Relaxed structures from a DFT study of C on Si's site next to N on Si's site in Si (Fd-3m)

They can include metastable forms and reference structures, such as a clean host or a free molecule. Learned potentials proposed many of the starting structures, and made any amorphous part.

A periodic cell (CNSi254, net moment 1 μB), relaxed in HSE06:
256
Lattice="-10.8781 10.8781 10.8781 10.8781 -10.8781 10.8781 10.8781 10.8781 -10.8781" pbc="T T T"
Si 8.16 10.875 -8.153
Si 14.95 6.801 -6.802
Si 6.817 9.514 -6.778
Si 12.23 9.512 -6.797
Si 10.875 5.442 -5.427
Si 8.188 8.157 -5.407
Si 5.457 10.882 -5.425
Si 14.958 4.083 -4.075
Si 6.807 6.79 -4.079
Si 12.243 6.807 -4.061
Si 4.085 9.521 -4.078
Si 6.825 12.241 -4.058
Si 9.571 9.514 -4.026
Si 10.875 2.731 -2.716
Si 2.72 5.437 -2.721
Si 8.175 5.446 -2.712
Si 13.605 5.45 -2.708
Si 5.447 8.157 -2.721
Si 2.722 10.884 -2.722
Si 8.203 10.883 -2.678
Si 5.44 13.629 -2.75
Si 10.964 8.177 -2.63
Si 14.95 1.356 -1.357
Si 20.396 1.351 -1.35
Si 1.368 4.079 -1.35
Si 6.807 4.079 -1.368
Si 12.243 4.097 -1.352
Si 17.693 4.051 -1.376
Si 4.085 6.798 -1.36
Si 1.363 9.525 -1.357
Si 6.808 9.519 -1.358
Si 4.083 12.258 -1.378
Si 1.361 20.392 -1.363
Si 9.544 6.811 -1.347
Si 5.449 0.007 -0.001
Si 16.316 -0.002 0.001
Si 2.728 2.715 0.004
Si 13.596 2.724 0.002
Si 19.04 2.708 0.006
Si 8.188 2.751 -0.001
Si 0.011 5.435 0.006
Si 5.447 5.437 -0.001
Si 16.344 5.409 -0.027
Si 10.964 5.529 0.019
Si 2.721 8.159 0
Si 8.168 8.164 0.005
Si 5.439 10.885 -0.01
Si 2.715 13.611 -0.018
Si 2.712 19.026 -0.001
Si 0.004 21.747 0.004
Si 1.359 1.36 1.362
Si 6.817 1.38 1.355
Si 12.23 1.361 1.354
Si 17.674 1.356 1.367
Si 4.085 4.08 1.363
Si 9.571 4.133 1.356
Si 14.963 4.086 1.354
Si 1.363 6.801 1.367
Si 6.808 6.8 1.361
Si 12.381 6.931 1.369
Si 4.082 9.519 1.36
Si 9.531 9.522 1.364
Si 1.358 12.245 1.354
Si 6.802 12.236 1.356
Si 4.076 14.958 1.353
Si 1.339 17.658 1.355
Si -1.361 20.39 1.363
Si 5.438 -2.719 2.717
Si 16.327 -2.721 2.726
Si 2.72 -0.001 2.722
Si 8.16 0.006 2.717
Si 13.598 0.003 2.719
Si -0.003 2.721 2.724
Si 5.457 2.733 2.724
Si 10.88 2.729 2.719
Si 16.315 2.724 2.721
Si 2.722 5.437 2.725
Si 8.203 5.48 2.724
Si 13.601 5.451 2.715
Si 5.439 8.148 2.726
Si -0.005 8.161 2.721
Si 10.983 8.278 2.722
Si 2.716 10.877 2.719
Si 8.162 10.88 2.722
Si -0.01 13.595 2.719
Si 5.435 13.593 2.711
Si 2.713 16.315 2.717
Si -0.014 19.018 2.724
Si 9.518 -4.07 4.07
Si 6.796 -1.353 4.076
Si 12.237 -1.358 4.08
Si -1.363 1.362 4.086
Si 4.085 1.367 4.081
Si 9.515 1.366 4.082
Si 14.963 1.361 4.086
Si 1.357 4.082 4.086
Si 6.825 4.1 4.082
Si 12.242 4.088 4.075
Si -1.378 6.807 4.074
Si 4.083 6.78 4.1
Si 9.591 6.864 4.064
Si 1.358 9.512 4.086
Si 6.802 9.514 4.078
Si -1.369 12.233 4.075
Si 4.077 12.238 4.08
Si 9.492 12.256 4.098
Si 1.353 14.96 4.082
Si 6.789 14.958 4.07
Si -1.381 17.65 4.082
Si 10.867 -5.416 5.45
Si 2.718 -2.717 5.444
Si 8.162 -2.714 5.427
Si 13.606 -2.716 5.435
Si 0.002 0 5.448
Si 5.436 0.001 5.443
Si 10.876 0.004 5.441
Si -2.723 2.731 5.442
Si 2.719 2.717 5.448
Si 13.597 2.729 5.437
Si -0.012 5.442 5.442
Si 10.887 5.456 5.43
Si -2.81 8.177 5.353
Si 8.171 8.158 5.434
Si -0.01 10.878 5.437
Si 5.435 10.869 5.435
Si -2.737 13.588 5.43
Si 2.715 13.6 5.441
Si 8.135 13.608 5.45
Si 5.433 16.313 5.428
Si 8.155 2.722 5.451
Si 5.44 5.409 5.471
Si 2.715 8.14 5.453
Si 14.961 4.132 6.746
Si 12.253 6.864 6.726
Si -1.414 9.514 6.746
Si -4.145 12.222 6.726
Si 9.519 -6.8 6.798
Si 6.814 -4.095 6.771
Si 12.246 -4.07 6.799
Si 4.085 -1.366 6.806
Si 9.514 -1.361 6.803
Si 1.364 1.355 6.808
Si 6.79 1.354 6.817
Si 12.235 1.366 6.801
Si -1.356 4.075 6.809
Si 9.522 4.089 6.794
Si -4.093 6.811 6.773
Si 1.356 6.772 6.82
Si 6.807 6.79 6.799
Si 4.076 9.512 6.8
Si 9.523 9.519 6.794
Si 1.353 12.24 6.801
Si 6.789 12.229 6.799
Si -1.37 14.953 6.794
Si 4.083 4.026 6.852
Si 5.465 -2.747 8.129
Si -2.727 5.446 8.141
Si 13.592 5.48 8.114
Si -5.445 8.163 8.149
Si -0.033 8.157 8.128
Si 10.883 8.158 8.145
Si -2.761 10.883 8.114
Si -5.439 13.592 8.145
Si 10.867 -8.148 8.182
Si 8.164 -5.445 8.153
Si 10.889 -2.714 8.155
Si 2.723 -0.004 8.171
Si 8.147 -0.008 8.17
Si 5.42 2.633 8.248
Si 0.009 2.71 8.176
Si 10.866 2.722 8.162
Si 2.714 5.394 8.2
Si 8.151 5.422 8.166
Si 5.44 8.15 8.157
Si 2.713 10.875 8.156
Si 8.16 10.877 8.157
Si 5.433 13.586 8.155
Si 4.122 -4.081 9.517
Si 9.546 -4.095 9.502
Si 6.799 -1.404 9.517
Si 9.5 1.354 9.526
Si -4.071 4.079 9.51
Si 6.786 4.053 9.531
Si 12.234 4.1 9.492
Si -6.8 6.8 9.509
Si -1.36 6.79 9.51
Si 4.078 6.789 9.52
Si 9.518 6.79 9.51
Si -4.081 9.519 9.508
Si 1.339 9.514 9.5
Si 6.799 9.512 9.518
Si -6.795 12.236 9.515
Si -1.381 12.241 9.491
Si -1.287 1.344 9.584
Si 1.375 4.006 9.584
Si 1.503 -1.351 9.651
Si 4.07 1.216 9.651
Si 8.188 -2.747 10.851
Si 10.873 0.001 10.88
Si 8.068 2.633 10.897
Si -2.707 2.714 10.878
Si -5.438 5.437 10.87
Si 0.005 5.426 10.878
Si 5.433 5.429 10.883
Si 10.846 5.409 10.877
Si -2.718 8.157 10.87
Si 2.712 8.158 10.868
Si 8.16 8.15 10.877
Si -0.014 10.882 10.86
Si 3.082 -2.582 11.016
Si 5.301 -0.363 11.016
Si 0.105 0.003 10.998
Si 2.716 2.614 10.998
N 4.415 -1.696 11.902
Si 9.514 -6.795 12.237
Si 6.799 -4.08 12.194
Si 9.511 -1.366 12.232
Si 6.666 1.216 12.247
Si 9.464 4.026 12.234
Si -1.355 4.074 12.239
Si 4.075 4.066 12.242
Si -4.079 6.798 12.232
Si 1.361 6.795 12.234
Si 6.797 6.789 12.239
Si -6.8 9.519 12.234
Si -1.361 9.521 12.231
Si 4.078 9.515 12.239
Si 1.471 1.248 12.529
Si 5.301 -2.582 13.235
Si 8.147 -5.428 13.59
Si 8.146 -0.004 13.594
Si 5.319 2.614 13.601
Si -0.01 2.729 13.638
Si -2.718 5.437 13.597
Si 2.717 5.435 13.6
Si 8.117 5.394 13.602
Si 0.004 8.162 13.589
C 2.37 0.349 13.947
Si 4.07 -3.947 14.813
Si 6.666 -1.351 14.813
Si 1.471 -1.069 14.846
Si 3.788 1.248 14.846
Si 6.733 4.006 14.942
Si 6.79 -6.781 14.952
Si 1.341 4.105 14.976
Si 4.083 6.795 14.956
Si 5.42 -5.35 16.231
Si 2.716 -2.6 16.212
Si 5.319 0.003 16.212
Si -0.011 0.04 16.327
Si 2.679 2.73 16.327
Si 5.439 5.426 16.312
Si 4.075 -1.356 17.664
Si 1.341 1.378 17.703
Si 4.078 4.074 17.672
Si 2.717 0.002 19.033

A periodic cell (CNSi254, charge -1), relaxed in HSE06:
256
Lattice="-10.8781 10.8781 10.8781 10.8781 -10.8781 10.8781 10.8781 10.8781 -10.8781" pbc="T T T"
Si 8.161 10.874 -8.153
Si 14.95 6.801 -6.802
Si 6.817 9.512 -6.779
Si 12.23 9.512 -6.797
Si 10.874 5.442 -5.427
Si 8.189 8.158 -5.405
Si 5.457 10.882 -5.425
Si 14.958 4.083 -4.075
Si 6.806 6.789 -4.08
Si 12.242 6.806 -4.061
Si 4.086 9.519 -4.079
Si 6.826 12.24 -4.057
Si 9.571 9.515 -4.023
Si 5.44 13.632 -2.75
Si 10.874 2.731 -2.716
Si 2.722 5.442 -2.716
Si 8.176 5.447 -2.711
Si 13.606 5.449 -2.709
Si 5.448 8.157 -2.72
Si 2.723 10.884 -2.722
Si 8.206 10.886 -2.674
Si 10.967 8.178 -2.627
Si 14.95 1.356 -1.357
Si 20.397 1.352 -1.354
Si 1.367 4.078 -1.354
Si 6.806 4.078 -1.37
Si 12.242 4.097 -1.352
Si 17.693 4.051 -1.376
Si 4.084 6.802 -1.356
Si 1.363 9.525 -1.357
Si 6.811 9.519 -1.356
Si 4.085 12.258 -1.378
Si 9.544 6.813 -1.346
Si 5.447 0.008 -0.004
Si 16.313 -0.004 0.004
Si 2.728 2.715 0
Si 13.597 2.724 0.002
Si 19.042 2.706 0.005
Si 8.189 2.754 -0.001
Si 0.013 5.433 0.005
Si 5.448 5.439 -0.001
Si 16.345 5.409 -0.028
Si 10.967 5.532 0.02
Si 2.723 8.162 0.004
Si 8.175 8.169 0.011
Si 5.443 10.886 -0.009
Si 2.715 13.612 -0.018
Si 2.711 19.028 -0.004
Si 0.005 21.747 0
Si 1.359 1.36 1.359
Si 6.817 1.38 1.354
Si 12.23 1.361 1.354
Si 17.674 1.356 1.366
Si 4.086 4.08 1.361
Si 9.571 4.136 1.356
Si 14.963 4.087 1.354
Si 1.363 6.801 1.366
Si 6.811 6.802 1.36
Si 12.381 6.936 1.369
Si 4.084 9.521 1.363
Si 9.547 9.523 1.364
Si 1.358 12.245 1.354
Si 6.809 12.234 1.358
Si 4.078 14.958 1.353
Si 1.339 17.658 1.354
Si -1.361 20.389 1.361
Si 5.435 -2.716 2.716
Si 16.325 -2.724 2.728
Si 2.718 0.001 2.722
Si 8.161 0.006 2.716
Si 13.596 0.002 2.721
Si -0.002 2.721 2.723
Si 5.457 2.734 2.724
Si 10.881 2.731 2.719
Si 16.315 2.724 2.72
Si 2.723 5.436 2.725
Si 8.206 5.484 2.728
Si 13.603 5.455 2.714
Si 5.443 8.15 2.728
Si -0.005 8.16 2.72
Si 11.002 8.288 2.736
Si 2.717 10.879 2.721
Si 8.175 10.882 2.723
Si -0.012 13.594 2.719
Si 5.439 13.593 2.711
Si 2.714 16.314 2.716
Si -0.015 19.018 2.724
Si 9.519 -4.074 4.072
Si 6.796 -1.353 4.075
Si 12.237 -1.36 4.08
Si -1.362 1.361 4.087
Si 4.085 1.367 4.081
Si 9.516 1.367 4.081
Si 14.963 1.361 4.086
Si 1.358 4.081 4.087
Si 6.826 4.102 4.082
Si 12.243 4.093 4.074
Si -1.379 6.806 4.075
Si 4.085 6.78 4.1
Si 9.596 6.873 4.061
Si 1.358 9.512 4.086
Si 6.809 9.516 4.076
Si -1.374 12.232 4.074
Si 4.079 12.238 4.08
Si 1.352 14.959 4.081
Si 6.793 14.956 4.072
Si -1.383 17.649 4.082
Si 10.873 -5.425 5.443
Si 2.719 -2.718 5.444
Si 8.164 -2.715 5.426
Si 13.606 -2.72 5.434
Si 5.437 0 5.444
Si 10.876 0.003 5.441
Si -2.723 2.731 5.442
Si 13.597 2.731 5.435
Si -0.012 5.442 5.442
Si 10.887 5.461 5.43
Si -2.813 8.178 5.35
Si 8.175 8.16 5.437
Si -0.012 10.878 5.435
Si 5.439 10.869 5.434
Si -2.742 13.589 5.43
Si 2.716 13.599 5.441
Si 8.144 13.602 5.444
Si 5.434 16.312 5.426
Si 0.003 0 5.451
Si 2.719 2.716 5.451
Si 8.155 2.723 5.451
Si 5.44 5.408 5.473
Si 2.715 8.14 5.453
Si 14.961 4.136 6.746
Si 12.256 6.873 6.72
Si -1.417 9.514 6.745
Si -4.154 12.219 6.72
Si 6.815 -4.096 6.77
Si 12.245 -4.074 6.798
Si 4.085 -1.366 6.807
Si 9.514 -1.361 6.803
Si 1.365 1.354 6.812
Si 6.791 1.355 6.817
Si 12.236 1.367 6.8
Si -1.354 4.074 6.811
Si 9.524 4.091 6.793
Si -4.094 6.813 6.773
Si 1.357 6.771 6.821
Si 6.808 6.791 6.798
Si 4.078 9.511 6.8
Si 9.52 9.529 6.797
Si 1.352 12.239 6.8
Si 6.792 12.23 6.798
Si -1.372 14.952 6.793
Si 4.083 4.026 6.855
Si 5.467 -2.748 8.128
Si -2.728 5.447 8.141
Si 13.589 5.484 8.111
Si -5.45 8.169 8.142
Si -0.035 8.158 8.128
Si 10.88 8.16 8.142
Si -2.766 10.886 8.111
Si -5.441 13.595 8.142
Si 10.873 -8.154 8.173
Si 8.166 -5.447 8.151
Si 10.891 -2.715 8.153
Si 2.725 -0.006 8.174
Si 8.148 -0.009 8.169
Si 0.008 2.711 8.181
Si 10.866 2.723 8.162
Si 2.711 5.392 8.204
Si 8.15 5.421 8.167
Si 5.44 8.149 8.158
Si 2.714 10.874 8.156
Si 8.155 10.875 8.162
Si 5.434 13.585 8.153
Si 5.419 2.631 8.251
Si 4.122 -4.081 9.517
Si 9.547 -4.096 9.502
Si 6.8 -1.403 9.517
Si 9.5 1.355 9.526
Si -4.07 4.078 9.511
Si 6.784 4.054 9.532
Si 12.235 4.102 9.491
Si -6.8 6.802 9.505
Si -1.359 6.789 9.511
Si 4.078 6.786 9.522
Si 9.519 6.791 9.509
Si -4.083 9.519 9.505
Si 1.339 9.512 9.5
Si 6.795 9.513 9.522
Si -6.797 12.234 9.508
Si -1.383 12.24 9.491
Si -1.282 1.341 9.593
Si 1.378 4.001 9.593
Si 1.503 -1.351 9.656
Si 4.07 1.216 9.656
Si 8.189 -2.748 10.85
Si 10.873 0 10.88
Si 8.065 2.63 10.898
Si -2.703 2.717 10.88
Si -5.438 5.439 10.868
Si 0.002 5.422 10.88
Si 5.428 5.422 10.889
Si 10.843 5.408 10.877
Si 8.158 8.149 10.877
Si -2.72 8.157 10.868
Si 2.711 8.154 10.869
Si -0.015 10.882 10.86
Si 3.085 -2.583 11.014
Si 5.302 -0.366 11.015
Si 0.124 0.017 11.008
Si 2.702 2.595 11.008
N 4.439 -1.72 11.877
Si 9.514 -6.795 12.237
Si 6.8 -4.081 12.195
Si 9.51 -1.366 12.232
Si 6.661 1.216 12.247
Si 4.074 4.05 12.242
Si 9.461 4.026 12.234
Si -1.358 4.077 12.249
Si -4.083 6.802 12.233
Si 1.363 6.788 12.236
Si 6.795 6.786 12.238
Si -6.802 9.521 12.232
Si -1.361 9.519 12.231
Si 4.076 9.513 12.241
Si 1.499 1.22 12.57
Si 5.302 -2.583 13.232
Si 8.147 -5.429 13.589
Si 8.142 -0.006 13.592
Si 5.309 2.595 13.615
Si 0.002 2.717 13.611
Si -2.723 5.442 13.594
Si 2.715 5.422 13.601
Si 8.113 5.391 13.606
Si 0.005 8.158 13.588
C 2.413 0.306 13.904
Si 4.07 -3.942 14.814
Si 6.661 -1.351 14.814
Si 1.499 -1.028 14.818
Si 3.747 1.22 14.818
Si 6.724 4.001 14.939
Si 6.791 -6.781 14.953
Si -1.367 1.379 14.976
Si 1.341 4.086 14.976
Si 4.081 6.788 14.954
Si 5.419 -5.346 16.228
Si 2.702 -2.59 16.193
Si 5.309 0.017 16.193
Si 0.002 0.013 16.315
Si 2.706 2.717 16.315
Si 5.437 5.422 16.315
Si 4.074 -1.355 17.647
Si 1.34 1.379 17.684
Si -1.358 4.077 17.675
Si 4.068 4.077 17.675
Si 2.715 0.004 19.02
Si 1.363 -1.362 20.386

A periodic cell (CNSi254, net moment 1 μB), relaxed in DD-r2SCAN (8.5% exact exchange):
256
Lattice="-10.8755 10.8755 10.8755 10.8755 -10.8755 10.8755 10.8755 10.8755 -10.8755" pbc="T T T"
Si 8.158 10.873 -8.15
Si 14.947 6.8 -6.799
Si 6.815 9.512 -6.776
Si 12.228 9.51 -6.795
Si 10.872 5.441 -5.425
Si 8.185 8.155 -5.405
Si 5.455 10.88 -5.423
Si 14.954 4.083 -4.072
Si 6.805 6.789 -4.077
Si 12.24 6.805 -4.059
Si 4.084 9.519 -4.076
Si 6.823 12.238 -4.056
Si 9.568 9.512 -4.024
Si 10.872 2.731 -2.714
Si 2.719 5.436 -2.72
Si 8.173 5.445 -2.71
Si 13.602 5.45 -2.706
Si 5.445 8.155 -2.719
Si 2.721 10.881 -2.72
Si 8.2 10.88 -2.677
Si 5.439 13.626 -2.747
Si 10.96 8.175 -2.629
Si 14.947 1.356 -1.355
Si 6.805 4.079 -1.366
Si 12.24 4.096 -1.35
Si 17.687 4.052 -1.373
Si 4.083 6.797 -1.359
Si 1.362 9.523 -1.355
Si 6.806 9.517 -1.356
Si 4.082 12.255 -1.376
Si 1.361 20.388 -1.361
Si 20.391 1.351 -1.349
Si 1.367 4.079 -1.349
Si 9.541 6.81 -1.345
Si 5.447 0.007 0.001
Si 16.313 -0.002 0.001
Si 2.726 2.715 0.005
Si 13.593 2.723 0.004
Si 19.035 2.708 0.007
Si 8.186 2.751 0
Si 0.01 5.434 0.007
Si 5.445 5.436 0
Si 16.339 5.41 -0.025
Si 10.96 5.526 0.02
Si 2.72 8.157 0.002
Si 8.166 8.162 0.007
Si -0.005 10.877 0.004
Si 5.438 10.882 -0.008
Si 2.714 13.608 -0.016
Si 2.712 19.022 0.001
Si 0.003 21.743 0.005
Si 4.077 -1.359 1.357
Si 9.514 -1.356 1.354
Si 14.953 -1.363 1.361
Si 1.359 1.36 1.363
Si 6.815 1.38 1.357
Si 12.227 1.361 1.355
Si 17.67 1.356 1.367
Si 4.084 4.08 1.364
Si 9.568 4.131 1.357
Si 14.959 4.086 1.355
Si 1.362 6.8 1.367
Si 6.806 6.799 1.362
Si 12.376 6.929 1.37
Si 4.081 9.517 1.361
Si 9.528 9.52 1.365
Si 1.358 12.242 1.355
Si 6.8 12.234 1.357
Si 4.075 14.955 1.354
Si 1.339 17.655 1.357
Si -1.361 20.385 1.363
Si 5.437 -2.719 2.718
Si 16.322 -2.72 2.727
Si 2.719 0 2.723
Si 8.158 0.006 2.718
Si 13.594 0.003 2.72
Si -0.003 2.721 2.724
Si 5.455 2.733 2.724
Si 10.878 2.728 2.72
Si 16.311 2.723 2.721
Si 2.721 5.436 2.726
Si 13.598 5.45 2.716
Si 8.2 5.479 2.725
Si 5.438 8.147 2.727
Si -0.005 8.159 2.721
Si 10.978 8.275 2.723
Si 2.716 10.875 2.72
Si 8.16 10.878 2.722
Si -0.01 13.592 2.72
Si 5.434 13.591 2.712
Si 2.713 16.311 2.718
Si -0.014 19.015 2.724
Si 9.515 -4.069 4.071
Si 6.794 -1.353 4.076
Si 12.234 -1.357 4.08
Si -1.362 1.362 4.086
Si 4.084 1.366 4.081
Si 9.513 1.366 4.082
Si 14.959 1.361 4.087
Si 1.356 4.081 4.086
Si 6.823 4.099 4.083
Si 12.239 4.088 4.075
Si -1.378 6.805 4.074
Si 4.082 6.779 4.1
Si 9.587 6.862 4.065
Si 1.358 9.51 4.087
Si 6.8 9.512 4.078
Si -1.369 12.23 4.075
Si 4.076 12.235 4.08
Si 9.491 12.253 4.098
Si 1.352 14.957 4.082
Si 6.788 14.954 4.071
Si -1.381 17.646 4.083
Si 10.865 -5.415 5.449
Si 2.718 -2.717 5.443
Si 8.159 -2.713 5.428
Si 13.602 -2.715 5.435
Si 0.002 0 5.448
Si 5.435 0.001 5.443
Si 10.873 0.004 5.441
Si -2.723 2.731 5.442
Si 2.718 2.716 5.448
Si 13.594 2.728 5.436
Si -0.012 5.441 5.442
Si 10.884 5.455 5.43
Si -2.808 8.175 5.355
Si 8.169 8.156 5.434
Si -0.01 10.876 5.436
Si 5.434 10.868 5.435
Si -2.736 13.586 5.43
Si 2.714 13.597 5.442
Si 8.134 13.605 5.449
Si 5.432 16.31 5.428
Si 8.153 2.722 5.451
Si 5.439 5.409 5.471
Si 2.714 8.139 5.453
Si 14.957 4.131 6.746
Si 12.25 6.862 6.727
Si -1.412 9.512 6.747
Si -4.144 12.22 6.727
Si 9.516 -6.798 6.798
Si 6.812 -4.093 6.772
Si 12.243 -4.069 6.799
Si 4.084 -1.365 6.806
Si 9.511 -1.36 6.803
Si 1.364 1.355 6.808
Si 6.789 1.354 6.816
Si 12.232 1.366 6.801
Si -1.356 4.074 6.808
Si 9.52 4.089 6.794
Si -4.091 6.81 6.773
Si 1.356 6.771 6.819
Si 6.805 6.789 6.799
Si 4.075 9.51 6.8
Si 9.521 9.517 6.793
Si 1.352 12.238 6.801
Si 6.788 12.227 6.799
Si -1.37 14.95 6.794
Si 4.082 4.026 6.851
Si 5.463 -2.744 8.13
Si -2.727 5.445 8.141
Si 13.589 5.479 8.114
Si -5.443 8.162 8.148
Si -0.032 8.155 8.128
Si 10.88 8.156 8.145
Si -2.76 10.88 8.114
Si -5.438 13.589 8.145
Si 10.865 -8.146 8.18
Si 8.162 -5.443 8.152
Si 10.886 -2.713 8.155
Si 2.722 -0.004 8.17
Si 8.144 -0.007 8.17
Si 5.419 2.635 8.246
Si 0.008 2.71 8.175
Si 10.863 2.722 8.161
Si 2.714 5.394 8.198
Si 8.149 5.421 8.165
Si 5.439 8.149 8.156
Si 2.713 10.873 8.156
Si 8.158 10.875 8.155
Si 5.432 13.584 8.155
Si 4.12 -4.078 9.518
Si 9.542 -4.093 9.502
Si 6.796 -1.401 9.518
Si 9.498 1.354 9.525
Si -4.07 4.079 9.509
Si 6.784 4.053 9.53
Si 12.231 4.099 9.491
Si -6.798 6.799 9.508
Si -1.36 6.789 9.509
Si 4.077 6.788 9.519
Si 9.516 6.789 9.509
Si -4.08 9.517 9.508
Si 1.339 9.512 9.499
Si 6.797 9.511 9.517
Si -6.793 12.234 9.514
Si -1.381 12.238 9.491
Si 1.501 -1.35 9.649
Si 4.069 1.218 9.649
Si -1.288 1.344 9.582
Si 1.374 4.007 9.582
Si 8.185 -2.745 10.851
Si 8.068 2.635 10.895
Si -2.706 2.714 10.876
Si -5.437 5.436 10.869
Si 0.005 5.425 10.876
Si 5.432 5.428 10.882
Si 10.844 5.409 10.875
Si 8.158 8.149 10.875
Si -2.717 8.155 10.869
Si 2.712 8.156 10.867
Si -0.014 10.88 10.859
Si 3.076 -2.58 11.016
Si 5.299 -0.358 11.016
Si 0.103 0.003 10.995
Si 2.716 2.616 10.995
N 4.413 -1.694 11.902
Si 9.511 -6.793 12.235
Si 6.796 -4.078 12.194
Si 9.508 -1.365 12.231
Si 6.666 1.218 12.245
Si 9.463 4.027 12.232
Si -1.354 4.073 12.237
Si 4.074 4.066 12.24
Si -4.078 6.797 12.231
Si 1.36 6.794 12.232
Si 6.795 6.788 12.237
Si 1.473 1.246 12.524
Si 5.299 -2.58 13.238
Si 8.145 -5.426 13.588
Si 8.144 -0.003 13.592
Si 5.319 2.616 13.598
Si -0.009 2.728 13.634
Si -2.717 5.436 13.595
Si 2.716 5.434 13.598
Si 8.115 5.394 13.6
Si 0.003 8.16 13.588
C 2.374 0.345 13.94
Si 4.069 -3.947 14.813
Si 6.666 -1.35 14.813
Si 1.473 -1.071 14.841
Si 3.79 1.246 14.841
Si 6.789 -6.779 14.949
Si 6.732 4.007 14.94
Si 1.341 4.103 14.973
Si 4.082 6.794 14.954
Si 5.419 -5.349 16.23
Si 2.716 -2.601 16.211
Si 5.32 0.003 16.211
Si -0.009 0.039 16.323
Si 2.68 2.728 16.323
Si 5.438 5.425 16.309
Si 4.074 -1.355 17.661
Si 1.341 1.378 17.699
Si 4.077 4.073 17.668
Si 2.716 0.002 19.03
